Relaxed structures: C2/m Ta2Te3(20-1) on I4/mcm CoSn2(110)

4 cells of Ta2Te3(20-1) on 6 of CoSn2(110), with [1-12] along [1-1-1]; the film is strained by +1.5% and −1.5% in the plane and −0.1% along its normal. The learned potential PET-MAD placed the film on the substrate, for up to three pairs of terminations. DFT then relaxed up to 6 Å on each side of the interface, with the rest of the substrate held and the rest of the film rigid, and the same atoms of each slab alone.

The interface (36 Co, 72 Sn, 32 Ta and 48 Te atoms), relaxed in r2SCAN+rVV10:
188
Lattice="-10.4141 0 0 1.9651 -13.8773 0 0 0 40.32" pbc="T T F"
Sn -3.825 -13.518 7.086
Sn 1.382 -13.518 7.086
Sn -6.455 -11.918 7.088
Sn -1.248 -11.918 7.088
Sn -6.216 -8.892 7.086
Sn -1.009 -8.892 7.086
Sn -8.845 -7.292 7.088
Sn -3.638 -7.292 7.088
Sn -8.607 -4.266 7.086
Sn -3.4 -4.266 7.086
Sn -6.029 -2.666 7.088
Sn -0.822 -2.666 7.088
Sn -3.732 -10.407 8.503
Sn 1.475 -10.407 8.503
Sn -6.123 -5.781 8.503
Sn -0.916 -5.781 8.503
Sn -8.514 -1.155 8.503
Sn -3.307 -1.155 8.503
Co -7.743 -12.718 9.396
Co -2.536 -12.718 9.396
Co -6.336 -10.406 9.398
Co -1.129 -10.406 9.398
Co -4.926 -8.092 9.396
Co 0.281 -8.092 9.396
Co -8.727 -5.78 9.398
Co -3.52 -5.78 9.398
Co -7.317 -3.467 9.396
Co -2.11 -3.467 9.396
Co -5.911 -1.154 9.398
Co -0.704 -1.154 9.398
Sn -5.142 -12.72 10.023
Sn 0.065 -12.72 10.023
Sn -7.532 -8.094 10.023
Sn -2.325 -8.094 10.023
Sn -4.716 -3.468 10.023
Sn 0.491 -3.468 10.023
Sn -7.69 -11.17 11.539
Sn -2.483 -11.17 11.539
Sn -4.989 -9.644 11.539
Sn 0.218 -9.644 11.539
Sn -4.873 -6.545 11.539
Sn 0.334 -6.545 11.539
Sn -7.38 -5.019 11.539
Sn -2.173 -5.019 11.539
Sn -7.264 -1.919 11.539
Sn -2.057 -1.919 11.539
Sn -9.771 -0.393 11.539
Sn -4.564 -0.393 11.539
Sn -5.141 -12.721 13.01
Sn 0.066 -12.721 13.01
Sn -7.532 -8.095 13.01
Sn -2.325 -8.095 13.01
Sn -4.716 -3.469 13.01
Sn 0.491 -3.469 13.01
Co -7.745 -12.721 13.75
Co -2.538 -12.721 13.75
Co -6.337 -10.408 13.75
Co -1.13 -10.408 13.75
Co -4.929 -8.095 13.75
Co 0.279 -8.095 13.75
Co -8.727 -5.782 13.75
Co -3.52 -5.782 13.75
Co -7.319 -3.469 13.75
Co -2.112 -3.469 13.75
Co -5.911 -1.156 13.75
Co -0.704 -1.156 13.75
Sn -3.74 -10.405 14.558
Sn 1.468 -10.4 14.572
Sn -6.126 -5.78 14.555
Sn -0.915 -5.784 14.578
Sn -8.52 -1.156 14.576
Sn -3.309 -1.16 14.572
Sn -3.883 -13.498 15.934
Sn 1.334 -13.535 15.942
Sn -6.427 -11.959 15.923
Sn -1.242 -11.928 15.897
Sn -6.267 -8.876 15.923
Sn -3.618 -7.308 15.925
Sn -8.631 -4.247 15.925
Sn -3.454 -4.243 15.931
Sn -5.987 -2.685 15.935
Sn -1.035 -8.82 15.958
Sn -8.815 -7.325 15.98
Sn -0.789 -2.682 15.977
Sn -3.761 -10.434 17.649
Sn -8.934 -10.345 17.653
Sn -6.13 -5.784 17.71
Sn -0.929 -5.799 17.652
Sn -3.349 -1.208 17.693
Sn -8.51 -1.097 17.724
Co -7.775 -12.689 17.994
Co -2.545 -12.737 17.995
Co -6.337 -10.439 17.988
Co -1.168 -10.353 17.963
Co -4.958 -8.103 17.995
Co -8.715 -5.794 18.038
Co -3.539 -5.773 18.013
Co -2.135 -3.505 18.02
Co -7.307 -3.449 18.006
Co -5.924 -1.14 18.016
Co 0.283 -8.058 18.254
Co -0.735 -1.162 18.252
Sn 0.005 -12.669 18.682
Sn -9.843 -3.487 18.817
Sn -2.46 -8.083 18.88
Sn -4.754 -3.478 18.943
Sn -5.149 -12.691 18.982
Sn -7.438 -8.158 18.967
Te -0.223 -7.782 21.043
Te -1.212 -0.889 21.037
Te 0.222 -11.172 21.195
Te -0.901 -4.317 21.188
Te -7.719 -5.462 21.815
Te -8.13 -2.013 21.813
Te -3.05 -13.557 21.9
Te -6.67 -12.418 21.85
Te -3.568 -10.098 21.887
Te -7.199 -8.898 21.906
Te -4.078 -6.619 21.9
Te -4.543 -3.159 21.96
Ta -0.447 -13.158 23.024
Ta -0.997 -9.58 23.064
Ta -1.464 -6.245 23.061
Ta -1.979 -2.649 23.064
Ta -10.083 -0.563 23.343
Ta -8.572 -10.945 23.39
Ta -9.121 -7.454 23.388
Ta -9.578 -3.983 23.374
Ta -5.637 -10.469 23.718
Ta -6.166 -6.936 23.728
Ta -6.659 -3.541 23.72
Ta -7.12 -0.053 23.711
Ta -2.89 -11.768 24.034
Ta -3.382 -8.285 24.02
Ta -3.876 -4.839 24.057
Ta -4.358 -1.34 24.061
Te -0.29 -11.311 25.13
Te -1.28 -4.371 25.141
Te -0.787 -7.844 25.227
Te -1.743 -0.879 25.194
Te -7.081 -12.473 25.262
Te -7.566 -8.982 25.276
Te -8.098 -5.513 25.278
Te -8.549 -2.044 25.26
Te -3.585 -13.637 25.991
Te -4.076 -10.167 25.991
Te -4.567 -6.698 25.991
Te -5.058 -3.228 25.991
Te 0.869 -12.947 28.398
Te 0.378 -9.477 28.398
Te -0.114 -6.008 28.398
Te -0.605 -2.539 28.398
Te -6.511 -10.652 29.125
Te -7.002 -7.183 29.125
Te -7.494 -3.714 29.125
Te -7.985 -0.244 29.125
Te -2.89 -11.805 29.262
Te -3.382 -8.335 29.262
Te -3.873 -4.866 29.262
Te -4.364 -1.397 29.262
Ta -0.307 -11.357 30.338
Ta -0.799 -7.888 30.338
Ta -1.29 -4.419 30.338
Ta -1.781 -0.949 30.338
Ta -7.942 -12.647 30.661
Ta -8.434 -9.178 30.661
Ta -8.925 -5.709 30.661
Ta -9.416 -2.239 30.661
Ta -5.029 -12.189 31.036
Ta -5.52 -8.719 31.036
Ta -6.011 -5.25 31.036
Ta -6.503 -1.781 31.036
Ta -2.257 -13.478 31.403
Ta -2.748 -10.009 31.403
Ta -3.239 -6.539 31.403
Ta -3.73 -3.07 31.403
Te 0.342 -13.024 32.48
Te -0.149 -9.554 32.48
Te -0.64 -6.085 32.48
Te -1.132 -2.616 32.48
Te -6.949 -10.711 32.573
Te -7.441 -7.242 32.573
Te -7.932 -3.772 32.573
Te -8.423 -0.303 32.573
Te -3.456 -11.889 33.342
Te -3.948 -8.42 33.342
Te -4.439 -4.951 33.342
Te -4.93 -1.481 33.342

The strained slab of C2/m Ta2Te3(20-1) alone (32 Ta and 48 Te atoms), relaxed in r2SCAN+rVV10:
80
Lattice="-10.4141 0 0 1.9651 -13.8773 0 0 0 25.6" pbc="T T F"
Te 0.201 -11.191 6.714
Te -0.29 -7.721 6.714
Te -0.781 -4.252 6.714
Te -1.273 -0.783 6.714
Te -3.109 -13.549 7.515
Te -6.727 -12.38 7.466
Te -3.6 -10.08 7.515
Te -7.218 -8.911 7.466
Te -4.091 -6.61 7.515
Te -7.709 -5.442 7.466
Te -4.582 -3.141 7.515
Te -8.2 -1.972 7.466
Ta -0.478 -13.065 8.674
Ta -0.969 -9.596 8.674
Ta -1.46 -6.126 8.674
Ta -1.952 -2.657 8.674
Ta -8.657 -10.921 9.012
Ta -9.148 -7.452 9.012
Ta -9.639 -3.983 9.012
Ta -10.131 -0.513 9.012
Ta -5.689 -10.425 9.346
Ta -6.18 -6.955 9.346
Ta -6.671 -3.486 9.346
Ta -7.162 -0.017 9.346
Ta -2.947 -11.754 9.637
Ta -3.438 -8.284 9.637
Ta -3.929 -4.815 9.637
Ta -4.42 -1.346 9.637
Te -0.353 -11.276 10.798
Te -0.844 -7.806 10.798
Te -1.336 -4.337 10.798
Te -1.827 -0.868 10.798
Te -7.119 -12.433 10.887
Te -7.611 -8.964 10.887
Te -8.102 -5.494 10.887
Te -8.593 -2.025 10.887
Te -3.603 -13.615 11.597
Te -4.095 -10.145 11.597
Te -4.586 -6.676 11.597
Te -5.077 -3.207 11.597
Te 0.85 -12.925 14.004
Te 0.359 -9.456 14.004
Te -0.133 -5.986 14.004
Te -0.624 -2.517 14.004
Te -6.53 -10.63 14.731
Te -7.021 -7.161 14.731
Te -7.513 -3.692 14.731
Te -8.004 -0.222 14.731
Te -2.909 -11.783 14.867
Te -3.4 -8.314 14.867
Te -3.892 -4.844 14.867
Te -4.383 -1.375 14.867
Ta -0.326 -11.335 15.944
Ta -0.817 -7.866 15.944
Ta -1.309 -4.397 15.944
Ta -1.8 -0.927 15.944
Ta -7.961 -12.626 16.266
Ta -8.453 -9.156 16.266
Ta -8.944 -5.687 16.266
Ta -9.435 -2.218 16.266
Ta -5.048 -12.167 16.641
Ta -5.539 -8.698 16.641
Ta -6.03 -5.228 16.641
Ta -6.521 -1.759 16.641
Ta -2.276 -13.456 17.009
Ta -2.767 -9.987 17.009
Ta -3.258 -6.518 17.009
Ta -3.749 -3.048 17.009
Te 0.323 -13.002 18.086
Te -0.168 -9.533 18.086
Te -0.659 -6.063 18.086
Te -1.151 -2.594 18.086
Te -6.968 -10.689 18.179
Te -7.46 -7.22 18.179
Te -7.951 -3.751 18.179
Te -8.442 -0.281 18.179
Te -3.475 -11.868 18.948
Te -3.966 -8.398 18.948
Te -4.458 -4.929 18.948
Te -4.949 -1.46 18.948

The interface (36 Co, 72 Sn, 32 Ta and 48 Te atoms), relaxed in r2SCAN+rVV10:
188
Lattice="-10.4141 0 0 1.9651 -13.8773 0 0 0 40.96" pbc="T T F"
Sn -7.074 -11.546 6.795
Sn -1.867 -11.546 6.795
Sn -4.258 -6.92 6.795
Sn 0.949 -6.92 6.795
Sn -6.648 -2.294 6.795
Sn -1.441 -2.294 6.795
Sn -4.227 -10.105 7.678
Sn 0.98 -10.105 7.678
Sn -6.618 -5.479 7.678
Sn -1.411 -5.479 7.678
Sn -9.009 -0.854 7.678
Sn -3.801 -0.854 7.678
Co -7.731 -12.718 9.071
Co -2.524 -12.718 9.071
Co -6.335 -10.419 9.069
Co -1.128 -10.419 9.069
Co -4.915 -8.092 9.071
Co 0.292 -8.092 9.071
Co -8.726 -5.793 9.069
Co -3.519 -5.793 9.069
Co -7.305 -3.466 9.071
Co -2.098 -3.466 9.071
Co -5.91 -1.167 9.069
Co -0.703 -1.167 9.069
Sn -5.112 -12.735 9.371
Sn 0.095 -12.735 9.371
Sn -7.502 -8.109 9.371
Sn -2.295 -8.109 9.371
Sn -9.893 -3.483 9.371
Sn -4.686 -3.483 9.371
Sn -7.701 -11.162 11.106
Sn -2.494 -11.162 11.106
Sn -4.978 -9.651 11.133
Sn 0.229 -9.651 11.133
Sn -4.885 -6.536 11.106
Sn 0.322 -6.536 11.106
Sn -7.368 -5.026 11.133
Sn -2.161 -5.026 11.133
Sn -7.276 -1.91 11.106
Sn -2.068 -1.91 11.106
Sn -9.759 -0.4 11.133
Sn -4.552 -0.4 11.133
Sn -5.141 -12.721 12.569
Sn 0.066 -12.721 12.569
Sn -7.532 -8.095 12.569
Sn -2.325 -8.095 12.569
Sn -4.716 -3.469 12.569
Sn 0.491 -3.469 12.569
Co -7.745 -12.721 13.31
Co -2.538 -12.721 13.31
Co -6.337 -10.408 13.31
Co -1.13 -10.408 13.31
Co -4.929 -8.095 13.31
Co 0.279 -8.095 13.31
Co -8.727 -5.782 13.31
Co -3.52 -5.782 13.31
Co -7.319 -3.469 13.31
Co -2.112 -3.469 13.31
Co -5.911 -1.156 13.31
Co -0.704 -1.156 13.31
Sn -3.733 -10.408 14.05
Sn 1.474 -10.408 14.05
Sn -6.124 -5.782 14.05
Sn -0.917 -5.782 14.05
Sn -8.515 -1.156 14.05
Sn -3.308 -1.156 14.05
Sn -8.648 -4.227 15.436
Sn -1.153 -11.951 15.539
Sn -6.391 -11.92 15.512
Sn -1.089 -8.871 15.519
Sn -6.294 -8.812 15.534
Sn -8.82 -7.343 15.55
Sn -3.577 -7.314 15.539
Sn -3.45 -4.215 15.457
Sn -5.971 -2.718 15.5
Sn -0.765 -2.718 15.48
Sn -3.889 -13.487 15.57
Sn 1.342 -13.493 15.555
Sn -8.367 -1 17.244
Sn -3.18 -1.038 17.152
Sn -3.759 -10.42 17.31
Sn -6.277 -5.891 17.344
Sn -1.076 -5.92 17.367
Sn 1.458 -10.385 17.502
Co -8.828 -5.68 17.517
Co -3.669 -5.67 17.548
Co -7.722 -12.674 17.57
Co -2.524 -12.703 17.586
Co -1.173 -10.409 17.605
Co -6.343 -10.345 17.569
Co -4.898 -8.069 17.584
Co 0.216 -8.118 17.598
Co -7.336 -3.48 17.573
Co -2.09 -3.524 17.577
Co -5.775 -1.28 17.62
Co -0.57 -1.307 17.615
Sn -9.804 -3.536 18.421
Sn -4.555 -3.516 18.564
Sn -5.977 -12.16 19.229
Sn -1.629 -8.562 19.215
Sn 1.142 -13.364 19.346
Sn -8.528 -7.405 19.277
Sn -6.11 -8.949 19.649
Sn -3.599 -13.656 19.686
Sn -1.209 -11.841 19.653
Sn -3.892 -6.866 19.735
Sn -1.772 -2.347 19.832
Sn -6.912 -2.452 19.895
Te -8.808 -9.705 22.103
Te -9.281 -6.235 22.102
Te -9.78 -2.763 22.103
Te -8.236 -13.162 22.158
Te -2.368 -5.042 22.829
Te -1.365 -11.969 22.883
Te -5.008 -10.807 22.899
Te -1.88 -8.521 22.856
Te -5.508 -7.346 22.93
Te -5.988 -3.893 22.901
Te -2.884 -1.571 22.888
Te -6.475 -0.396 22.942
Ta -8.113 -7.834 24.05
Ta -8.582 -4.35 24.05
Ta -7.601 -11.262 24.075
Ta -9.064 -0.908 24.069
Ta 0.532 -13.473 24.384
Ta 0.044 -9.947 24.404
Ta -0.468 -6.528 24.383
Ta -0.942 -3.039 24.39
Ta -2.921 -10.454 24.73
Ta -3.412 -6.983 24.724
Ta -3.899 -3.548 24.729
Ta -4.393 -0.047 24.745
Ta -5.674 -9.155 25.042
Ta -6.655 -2.232 25.038
Ta -5.178 -12.606 25.053
Ta -6.162 -5.679 25.063
Te -7.782 -13.094 26.176
Te -8.271 -9.612 26.2
Te -8.774 -6.152 26.164
Te -9.255 -2.695 26.192
Te -0.986 -11.926 26.276
Te -1.503 -8.458 26.288
Te -1.972 -4.993 26.275
Te -2.478 -1.53 26.288
Te -4.498 -10.746 27.001
Te -4.99 -7.277 27.001
Te -5.481 -3.807 27.001
Te -5.972 -0.338 27.001
Te 1.462 -11.436 29.409
Te 0.971 -7.966 29.409
Te 0.48 -4.497 29.409
Te -0.011 -1.028 29.409
Te -1.572 -13.73 30.135
Te -2.063 -10.261 30.135
Te -2.554 -6.791 30.135
Te -3.046 -3.322 30.135
Te -5.193 -12.578 30.272
Te -5.684 -9.108 30.272
Te -6.175 -5.639 30.272
Te -6.667 -2.17 30.272
Ta -7.776 -13.025 31.348
Ta -8.267 -9.556 31.348
Ta -8.758 -6.087 31.348
Ta -9.249 -2.617 31.348
Ta -0.141 -11.735 31.671
Ta -0.632 -8.266 31.671
Ta -1.123 -4.796 31.671
Ta -1.614 -1.327 31.671
Ta -3.054 -12.194 32.046
Ta -3.545 -8.724 32.046
Ta -4.037 -5.255 32.046
Ta -4.528 -1.786 32.046
Ta -5.826 -10.904 32.413
Ta -6.317 -7.435 32.413
Ta -6.809 -3.965 32.413
Ta -7.3 -0.496 32.413
Te -8.425 -11.359 33.49
Te -8.916 -7.889 33.49
Te -9.408 -4.42 33.49
Te -9.899 -0.951 33.49
Te -1.133 -13.671 33.583
Te -1.625 -10.202 33.583
Te -2.116 -6.733 33.583
Te -2.607 -3.263 33.583
Te -4.627 -12.493 34.352
Te -5.118 -9.024 34.352
Te -5.609 -5.554 34.352
Te -6.1 -2.085 34.352

The interface (36 Co, 72 Sn, 32 Ta and 48 Te atoms), relaxed in r2SCAN+rVV10:
188
Lattice="-10.4141 0 0 1.9651 -13.8773 0 0 0 40.32" pbc="T T F"
Sn -5.148 -12.718 6.729
Sn 0.059 -12.718 6.729
Sn -7.539 -8.093 6.729
Sn -2.332 -8.093 6.729
Sn -4.723 -3.467 6.729
Sn 0.484 -3.467 6.729
Co -7.751 -12.724 7.673
Co -2.544 -12.724 7.673
Co -6.337 -10.408 7.673
Co -1.13 -10.408 7.673
Co -4.934 -8.098 7.673
Co 0.273 -8.098 7.673
Co -8.727 -5.782 7.673
Co -3.52 -5.782 7.673
Co -7.325 -3.472 7.673
Co -2.118 -3.472 7.673
Co -5.911 -1.156 7.673
Co -0.704 -1.156 7.673
Sn -3.733 -10.407 7.99
Sn 1.474 -10.407 7.99
Sn -6.124 -5.782 7.99
Sn -0.917 -5.782 7.99
Sn -8.515 -1.156 7.99
Sn -3.308 -1.156 7.99
Sn -3.881 -13.489 9.733
Sn 1.326 -13.489 9.733
Sn -6.407 -11.952 9.731
Sn -1.2 -11.952 9.731
Sn -6.272 -8.863 9.733
Sn -1.065 -8.863 9.733
Sn -8.798 -7.326 9.731
Sn -3.591 -7.326 9.731
Sn -8.663 -4.238 9.733
Sn -3.456 -4.238 9.733
Sn -5.982 -2.7 9.731
Sn -0.775 -2.7 9.731
Sn -3.733 -10.408 11.101
Sn 1.473 -10.408 11.101
Sn -6.124 -5.782 11.101
Sn -0.917 -5.782 11.101
Sn -8.515 -1.156 11.101
Sn -3.308 -1.156 11.101
Co -7.745 -12.721 11.91
Co -2.538 -12.721 11.91
Co -6.337 -10.408 11.91
Co -1.13 -10.408 11.91
Co -4.929 -8.095 11.91
Co 0.279 -8.095 11.91
Co -8.727 -5.782 11.91
Co -3.52 -5.782 11.91
Co -7.319 -3.469 11.91
Co -2.112 -3.469 11.91
Co -5.911 -1.156 11.91
Co -0.704 -1.156 11.91
Sn -5.141 -12.721 12.651
Sn 0.066 -12.721 12.651
Sn -7.532 -8.095 12.651
Sn -2.325 -8.095 12.651
Sn -4.716 -3.469 12.651
Sn 0.491 -3.469 12.651
Sn -7.673 -11.166 14.129
Sn -2.47 -11.167 14.129
Sn -4.995 -9.641 14.132
Sn 0.219 -9.642 14.128
Sn 0.325 -6.56 14.105
Sn -4.866 -6.534 14.121
Sn -7.39 -5.006 14.136
Sn -2.185 -5.016 14.115
Sn -7.248 -1.939 14.135
Sn -2.046 -1.913 14.12
Sn -9.777 -0.401 14.115
Sn -4.553 -0.378 14.115
Sn -5.107 -12.698 15.653
Sn 0.08 -12.71 15.693
Sn -7.549 -8.101 15.657
Sn -2.334 -8.102 15.683
Sn -4.722 -3.477 15.68
Sn 0.478 -3.463 15.659
Co -7.734 -12.741 16.234
Co -8.758 -5.807 16.24
Co -2.51 -12.704 16.3
Co -1.121 -10.403 16.297
Co -4.918 -8.072 16.253
Co 0.255 -8.095 16.302
Co -3.519 -5.766 16.315
Co -2.114 -3.462 16.262
Co -0.704 -1.154 16.335
Co -5.891 -1.142 16.262
Co -6.339 -10.396 16.358
Co -7.339 -3.473 16.422
Sn -0.942 -5.78 17.127
Sn -3.307 -1.153 17.139
Sn -8.498 -1.14 17.126
Sn -3.713 -10.391 17.206
Sn 1.471 -10.415 17.198
Sn -6.138 -5.796 17.176
Sn -6.407 -12.008 18.506
Sn -6.225 -8.787 18.546
Sn -8.761 -4.333 18.536
Sn -3.756 -13.477 18.621
Sn 1.408 -13.501 18.645
Sn -1.172 -11.901 18.635
Sn -1.06 -8.878 18.63
Sn -8.882 -7.337 18.609
Sn -0.869 -2.678 18.631
Sn -5.966 -2.623 18.595
Sn -3.621 -7.304 18.653
Sn -3.415 -4.257 18.655
Te -6.525 -10.475 21.461
Te -6.953 -6.966 21.494
Te -7.493 -3.545 21.48
Te -8.009 -0.082 21.47
Te -2.985 -11.651 22.177
Te 0.148 -9.351 22.242
Te -3.499 -8.184 22.196
Te -0.359 -5.881 22.216
Te -3.966 -4.712 22.214
Te -4.478 -1.251 22.17
Te 0.622 -12.821 22.251
Te -0.844 -2.406 22.254
Ta -7.19 -12.348 23.407
Ta -7.669 -8.862 23.399
Ta -8.171 -5.404 23.438
Ta -8.661 -1.958 23.413
Ta -4.427 -13.643 23.716
Ta -4.913 -10.212 23.715
Ta -5.893 -3.272 23.739
Ta -5.402 -6.695 23.76
Ta -1.464 -13.181 24.06
Ta -1.949 -9.686 24.059
Ta -2.435 -6.247 24.063
Ta -2.935 -2.736 24.066
Ta 0.785 -11.019 24.381
Ta 0.304 -7.543 24.366
Ta -0.193 -4.09 24.368
Ta -0.677 -0.614 24.387
Te -7.017 -10.543 25.516
Te -7.508 -7.082 25.542
Te -8 -3.609 25.547
Te -8.483 -0.137 25.52
Te -3.376 -11.704 25.603
Te -3.877 -8.243 25.612
Te -4.34 -4.758 25.628
Te -4.868 -1.293 25.604
Te 0.12 -12.889 26.331
Te -0.371 -9.419 26.331
Te -0.862 -5.95 26.331
Te -1.354 -2.48 26.331
Te -5.84 -12.199 28.738
Te -6.332 -8.729 28.738
Te -6.823 -5.26 28.738
Te -7.314 -1.791 28.738
Te -2.315 -13.373 29.464
Te -2.806 -9.904 29.464
Te -3.297 -6.435 29.464
Te -3.789 -2.965 29.464
Te 0.814 -11.057 29.601
Te 0.323 -7.587 29.601
Te -0.168 -4.118 29.601
Te -0.659 -0.649 29.601
Ta -7.016 -10.609 30.678
Ta -7.508 -7.14 30.678
Ta -7.999 -3.67 30.678
Ta -8.49 -0.201 30.678
Ta -4.238 -11.899 31
Ta -4.729 -8.43 31
Ta -5.22 -4.961 31
Ta -5.711 -1.491 31
Ta -1.324 -11.441 31.375
Ta -1.815 -7.971 31.375
Ta -2.307 -4.502 31.375
Ta -2.798 -1.033 31.375
Ta 1.448 -12.73 31.742
Ta 0.957 -9.261 31.742
Ta 0.466 -5.791 31.742
Ta -0.026 -2.322 31.742
Te -6.367 -12.276 32.82
Te -6.858 -8.806 32.82
Te -7.35 -5.337 32.82
Te -7.841 -1.868 32.82
Te -2.753 -13.432 32.913
Te -3.245 -9.963 32.913
Te -3.736 -6.494 32.913
Te -4.227 -3.024 32.913
Te 0.249 -11.141 33.682
Te -0.243 -7.672 33.682
Te -0.734 -4.203 33.682
Te -1.225 -0.733 33.682
